Relaxed structures: Fm-3m K2Se(111) on P-4m2 Ga2AsP(100) [zincblende (110)]

4 cells of K2Se(111) on 5 of Ga2AsP(100), with [10-1] along [001]; the film is strained by +4.6% and +3.0% in the plane and −2.9% along its normal. The learned potential PET-MAD placed the film on the substrate, for up to three pairs of terminations. DFT then relaxed up to 6 Å on each side of the interface, with the rest of the substrate held and the rest of the film rigid, and the same atoms of each slab alone.

The interface (30 As, 60 Ga, 40 K, 30 P and 20 Se atoms), relaxed in r2SCAN+rVV10:
180
Lattice="0 5.5611 0 -19.5612 0 0 0 0 57.6" pbc="T T F"
As -15.649 0.17 6.858
As -11.736 0.17 6.858
As -7.824 0.17 6.858
As -3.912 0.17 6.858
As 0 0.17 6.858
Ga -17.605 4.547 7.593
Ga -13.693 4.547 7.593
Ga -9.781 4.547 7.593
Ga -5.869 4.547 7.593
Ga -1.956 4.547 7.593
Ga -19.555 1.435 8.979
Ga -15.642 1.435 8.979
Ga -11.73 1.435 8.979
Ga -7.818 1.435 8.979
Ga -3.906 1.435 8.979
P -17.6 2.784 9.127
P -13.687 2.784 9.127
P -9.775 2.784 9.127
P -5.863 2.784 9.127
P -1.951 2.784 9.127
As -19.557 0.038 11.019
As -15.645 0.038 11.019
As -11.733 0.038 11.019
As -7.821 0.038 11.019
As -3.908 0.038 11.019
Ga -17.601 4.15 11.077
Ga -13.689 4.15 11.077
Ga -9.776 4.15 11.077
Ga -5.864 4.15 11.077
Ga -1.952 4.15 11.077
Ga -15.649 1.439 13.004
Ga -11.737 1.439 13.004
Ga -7.825 1.439 13.004
Ga -3.912 1.439 13.004
Ga 0 1.439 13.004
P -17.605 2.781 13.004
P -13.693 2.781 13.004
P -9.781 2.781 13.004
P -5.868 2.781 13.004
P -1.956 2.781 13.004
As -15.649 0 14.96
As -11.737 0 14.96
As -7.825 0 14.96
As -3.912 0 14.96
As 0 0 14.96
Ga -17.605 4.122 14.96
Ga -13.693 4.122 14.96
Ga -9.781 4.122 14.96
Ga -5.868 4.122 14.96
Ga -1.956 4.122 14.96
Ga -15.649 1.439 16.917
Ga -11.737 1.439 16.917
Ga -7.825 1.439 16.917
Ga -3.912 1.439 16.917
Ga 0 1.439 16.917
P -17.605 2.781 16.917
P -13.693 2.781 16.917
P -9.781 2.781 16.917
P -5.868 2.781 16.917
P -1.956 2.781 16.917
As -15.649 0 18.873
As -11.737 0 18.873
As -7.825 0 18.873
As -3.912 0 18.873
As 0 0 18.873
Ga -17.605 4.122 18.873
Ga -13.693 4.122 18.873
Ga -9.781 4.122 18.873
Ga -5.868 4.122 18.873
Ga -1.956 4.122 18.873
Ga -15.649 1.439 20.829
Ga -11.737 1.439 20.829
Ga -7.825 1.439 20.829
Ga -3.912 1.439 20.829
Ga 0 1.439 20.829
P -17.605 2.781 20.829
P -13.693 2.781 20.829
P -9.781 2.781 20.829
P -5.868 2.781 20.829
P -1.956 2.781 20.829
As -15.649 0 22.785
As -11.737 0 22.785
As -7.825 0 22.785
As -3.912 0 22.785
As 0 0 22.785
Ga -17.605 4.122 22.785
Ga -13.693 4.122 22.785
Ga -9.781 4.122 22.785
Ga -5.868 4.122 22.785
Ga -1.956 4.122 22.785
Ga -0.004 1.437 24.748
Ga -15.651 1.45 24.727
Ga -11.735 1.462 24.718
P -17.61 2.787 24.733
P -13.697 2.799 24.741
P -9.768 2.792 24.742
Ga -7.819 1.425 24.766
Ga -3.922 1.441 24.758
P -5.877 2.797 24.765
P -1.96 2.792 24.75
Ga -17.594 4.085 26.728
Ga -13.693 4.127 26.725
Ga -9.791 4.105 26.732
Ga -1.959 4.124 26.73
As -11.736 5.549 26.665
As -3.928 5.547 26.741
As -19.542 5.551 26.737
As -15.656 5.553 26.697
As -7.834 0.003 26.785
Ga -5.877 4.089 26.784
Ga -15.634 1.831 28.231
Ga -11.752 1.795 28.212
Ga -19.531 1.801 28.336
Ga -3.911 1.728 28.408
Ga -7.876 1.834 28.401
P -1.946 2.939 28.768
P -17.571 2.962 28.828
P -13.69 2.953 28.776
P -9.846 2.985 28.819
P -5.87 2.929 28.869
K -6.831 5.231 31.314
K -16.702 5.274 31.362
K -11.837 2.783 31.63
K -2.055 2.731 31.898
Se -8.496 2.487 32.395
Se -3.698 5.522 32.437
Se -18.342 2.527 32.499
Se -13.446 5.53 32.476
K -5.371 2.633 33.449
K -10.14 5.4 33.435
K -15.101 2.655 33.466
K -0.34 5.395 33.486
K -8.542 2.622 35.713
K -13.433 5.437 35.725
K -3.667 5.436 35.721
K -18.305 2.625 35.768
Se -15.066 2.64 36.726
Se -5.285 2.64 36.726
Se -10.176 5.42 36.726
Se -0.395 5.42 36.726
K -11.812 2.638 37.752
K -2.031 2.638 37.752
K -16.702 5.418 37.752
K -6.922 5.418 37.752
K -15.065 2.637 39.982
K -5.284 2.637 39.982
K -10.175 5.417 39.982
K -0.394 5.417 39.982
Se -11.806 2.64 41.009
Se -2.025 2.64 41.009
Se -16.696 5.42 41.009
Se -6.915 5.42 41.009
K -18.332 2.638 42.035
K -8.552 2.638 42.035
K -13.442 5.418 42.035
K -3.661 5.418 42.035
K -11.805 2.637 44.265
K -2.024 2.637 44.265
K -16.695 5.417 44.265
K -6.915 5.417 44.265
Se -18.326 2.64 45.291
Se -8.546 2.64 45.291
Se -13.436 5.42 45.291
Se -3.655 5.42 45.291
K -15.072 2.638 46.317
K -5.292 2.638 46.317
K -10.182 5.418 46.317
K -0.401 5.418 46.317
K -18.314 2.644 48.538
K -8.533 2.644 48.538
K -13.423 5.425 48.538
K -3.643 5.425 48.538
Se -15.064 2.636 49.593
Se -5.283 2.636 49.593
Se -10.174 5.416 49.593
Se -0.393 5.416 49.593
K -11.808 2.638 50.571
K -2.027 2.638 50.571
K -16.698 5.418 50.571
K -6.918 5.418 50.571

The strained slab of Fm-3m K2Se(111) alone (40 K and 20 Se atoms), relaxed in r2SCAN+rVV10:
60
Lattice="0 5.5611 0 -19.5612 0 0 0 0 33.6" pbc="T T F"
K -11.82 2.674 7.251
K -2.034 2.677 7.271
K -16.713 5.452 7.265
K -6.93 5.454 7.259
Se -18.338 2.661 8.236
Se -8.56 2.673 8.232
Se -13.446 5.456 8.231
Se -3.668 5.45 8.237
K -15.075 2.675 9.275
K -5.298 2.67 9.275
K -0.408 5.437 9.279
K -10.184 5.453 9.277
K -18.317 2.663 11.517
K -8.543 2.659 11.508
K -13.424 5.441 11.509
K -3.65 5.447 11.515
Se -15.062 2.662 12.503
Se -5.282 2.662 12.503
Se -10.172 5.443 12.503
Se -0.392 5.443 12.503
K -11.808 2.66 13.529
K -2.028 2.66 13.529
K -16.699 5.441 13.529
K -6.918 5.441 13.529
K -15.061 2.659 15.759
K -5.281 2.659 15.759
K -10.171 5.44 15.759
K -0.391 5.44 15.759
Se -11.802 2.662 16.786
Se -2.022 2.662 16.786
Se -16.692 5.443 16.786
Se -6.912 5.443 16.786
K -18.329 2.66 17.812
K -8.548 2.66 17.812
K -13.438 5.441 17.812
K -3.658 5.441 17.812
K -11.801 2.659 20.042
K -2.021 2.659 20.042
K -16.692 5.44 20.042
K -6.911 5.44 20.042
Se -18.323 2.662 21.069
Se -8.542 2.662 21.069
Se -13.432 5.443 21.069
Se -3.652 5.443 21.069
K -15.069 2.66 22.095
K -5.288 2.66 22.095
K -10.178 5.441 22.095
K -0.398 5.441 22.095
K -18.31 2.667 24.316
K -8.53 2.667 24.316
K -13.42 5.447 24.316
K -3.639 5.447 24.316
Se -15.06 2.658 25.37
Se -5.28 2.658 25.37
Se -10.17 5.439 25.37
Se -0.389 5.439 25.37
K -11.804 2.66 26.349
K -2.024 2.66 26.349
K -16.694 5.441 26.349
K -6.914 5.441 26.349

The interface (30 As, 60 Ga, 40 K, 30 P and 20 Se atoms), relaxed in r2SCAN+rVV10:
180
Lattice="0 5.5611 0 -19.5612 0 0 0 0 57.6" pbc="T T F"
P -17.605 2.947 6.808
P -13.693 2.947 6.808
P -9.78 2.947 6.808
P -5.868 2.947 6.808
P -1.956 2.947 6.808
Ga -15.65 1.808 7.35
Ga -11.738 1.808 7.35
Ga -7.826 1.808 7.35
Ga -3.914 1.808 7.35
Ga -0.001 1.808 7.35
Ga -17.6 4.116 8.876
Ga -13.688 4.116 8.876
Ga -9.775 4.116 8.876
Ga -5.863 4.116 8.876
Ga -1.951 4.116 8.876
As -19.556 5.553 8.92
As -15.644 5.553 8.92
As -11.732 5.553 8.92
As -7.82 5.553 8.92
As -3.908 5.553 8.92
Ga -15.647 1.444 10.89
Ga -11.735 1.444 10.89
Ga -7.823 1.444 10.89
Ga -3.91 1.444 10.89
Ga 0.002 1.444 10.89
P -17.604 2.796 10.877
P -13.691 2.796 10.877
P -9.779 2.796 10.877
P -5.867 2.796 10.877
P -1.955 2.796 10.877
As -15.649 0 12.838
As -11.737 0 12.838
As -7.825 0 12.838
As -3.912 0 12.838
As 0 0 12.838
Ga -17.605 4.122 12.838
Ga -13.693 4.122 12.838
Ga -9.781 4.122 12.838
Ga -5.868 4.122 12.838
Ga -1.956 4.122 12.838
Ga -15.649 1.439 14.794
Ga -11.737 1.439 14.794
Ga -7.825 1.439 14.794
Ga -3.912 1.439 14.794
Ga 0 1.439 14.794
P -17.605 2.781 14.794
P -13.693 2.781 14.794
P -9.781 2.781 14.794
P -5.868 2.781 14.794
P -1.956 2.781 14.794
As -15.649 0 16.75
As -11.737 0 16.75
As -7.825 0 16.75
As -3.912 0 16.75
As 0 0 16.75
Ga -17.605 4.122 16.75
Ga -13.693 4.122 16.75
Ga -9.781 4.122 16.75
Ga -5.868 4.122 16.75
Ga -1.956 4.122 16.75
Ga -15.649 1.439 18.706
Ga -11.737 1.439 18.706
Ga -7.825 1.439 18.706
Ga -3.912 1.439 18.706
Ga 0 1.439 18.706
P -17.605 2.781 18.706
P -13.693 2.781 18.706
P -9.781 2.781 18.706
P -5.868 2.781 18.706
P -1.956 2.781 18.706
As -15.649 0 20.662
As -11.737 0 20.662
As -7.825 0 20.662
As -3.912 0 20.662
As 0 0 20.662
Ga -17.605 4.122 20.662
Ga -13.693 4.122 20.662
Ga -9.781 4.122 20.662
Ga -5.868 4.122 20.662
Ga -1.956 4.122 20.662
Ga -15.649 1.439 22.618
Ga -11.737 1.439 22.618
Ga -7.825 1.439 22.618
Ga -3.912 1.439 22.618
Ga 0 1.439 22.618
P -17.605 2.781 22.618
P -13.693 2.781 22.618
P -9.781 2.781 22.618
P -5.868 2.781 22.618
P -1.956 2.781 22.618
Ga -9.783 4.143 24.541
Ga -5.869 4.15 24.537
As -15.651 0.025 24.608
As -11.739 0.028 24.6
As -7.828 0.034 24.609
As -3.907 0.029 24.605
As -0.008 0.032 24.62
Ga -17.615 4.14 24.559
Ga -13.69 4.138 24.551
Ga -1.957 4.131 24.56
P -17.621 2.777 26.523
P -13.671 2.776 26.514
P -9.788 2.78 26.498
P -5.871 2.785 26.485
P -1.97 2.778 26.535
Ga -11.722 1.397 26.646
Ga -7.825 1.448 26.636
Ga -3.934 1.42 26.642
Ga -15.648 1.452 26.616
Ga -0.009 1.413 26.67
Ga -13.672 4.533 28.05
Ga -5.877 4.55 27.991
Ga -9.781 4.559 27.995
Ga -17.61 4.501 28.094
Ga -1.984 4.548 28.068
As -15.64 0.169 28.706
As -7.834 0.171 28.743
As -0.01 0.143 28.813
As -11.723 0.16 28.814
As -3.937 0.179 28.787
K -1.009 2.574 31.437
K -10.843 2.598 31.464
K -5.971 5.552 31.663
K -15.778 5.504 31.928
Se -7.596 2.752 32.535
Se -2.674 5.389 32.517
Se -17.409 2.728 32.561
Se -12.476 5.394 32.568
K -4.297 2.677 33.54
K -14.058 2.663 33.575
K -19.079 5.455 33.558
K -9.237 5.474 33.551
K -17.374 2.687 35.826
K -7.579 2.692 35.803
K -12.453 5.451 35.846
K -2.692 5.454 35.815
Se -14.104 2.681 36.82
Se -4.323 2.681 36.82
Se -18.994 5.462 36.82
Se -9.213 5.462 36.82
K -10.85 2.679 37.846
K -1.069 2.679 37.846
K -15.74 5.46 37.846
K -5.959 5.46 37.846
K -14.103 2.678 40.076
K -4.322 2.678 40.076
K -18.993 5.458 40.076
K -9.212 5.458 40.076
Se -10.844 2.681 41.102
Se -1.063 2.681 41.102
Se -15.734 5.462 41.102
Se -5.953 5.462 41.102
K -17.37 2.679 42.128
K -7.589 2.679 42.128
K -12.48 5.46 42.128
K -2.699 5.46 42.128
K -10.842 2.678 44.358
K -1.062 2.678 44.358
K -15.733 5.458 44.358
K -5.952 5.458 44.358
Se -17.364 2.681 45.385
Se -7.583 2.681 45.385
Se -12.474 5.462 45.385
Se -2.693 5.462 45.385
K -14.11 2.679 46.411
K -4.329 2.679 46.411
K -19 5.46 46.411
K -9.22 5.46 46.411
K -17.351 2.686 48.632
K -7.571 2.686 48.632
K -12.461 5.466 48.632
K -2.681 5.466 48.632
Se -14.102 2.677 49.687
Se -4.321 2.677 49.687
Se -18.992 5.458 49.687
Se -9.211 5.458 49.687
K -10.845 2.679 50.665
K -1.065 2.679 50.665
K -15.736 5.459 50.665
K -5.955 5.459 50.665
